Relaxed point defects in Zn2H2SiO5 (Imm2)

Each is one defect in a periodic cell, named by the atoms that it adds and removes. Nearby atoms may have rearranged, and its site needn't be the most stable one. Unless it was free, the lattice is the bulk crystal's, which may come from another functional.

One interstitial He atom (H4HeO10Si2Zn4), relaxed in r2SCAN with the lattice free:
21
Lattice="0.0185 0.0901 5.0307 -4.1681 5.3971 -2.438 0.0194 -10.7174 9.8765" pbc="T T T"
Zn -1.703 1.852 0.123
Si -4.095 4.037 0.132
O -2.756 3.369 0.771
He -4.122 1.72 2.392
O -1.278 -2.015 3.202
O -4.078 3.943 3.556
Zn -1.661 -1.472 5.039
O -2.449 0.224 5.49
O -2.733 -2.979 5.714
H -0.26 -5.544 5.921
H -2.905 0.134 6.343
Zn -2.278 -3.462 7.559
O -1.441 -5.199 7.664
O -4.137 -0.481 7.682
H -4.092 -1.427 7.896
H -0.894 -5.302 8.461
O -4.055 -3.276 8.483
Si -4.061 -3.531 10.095
O -4.061 -5.116 10.48
Zn -2.339 -6.815 12.485
O -1.245 -8.295 13.179
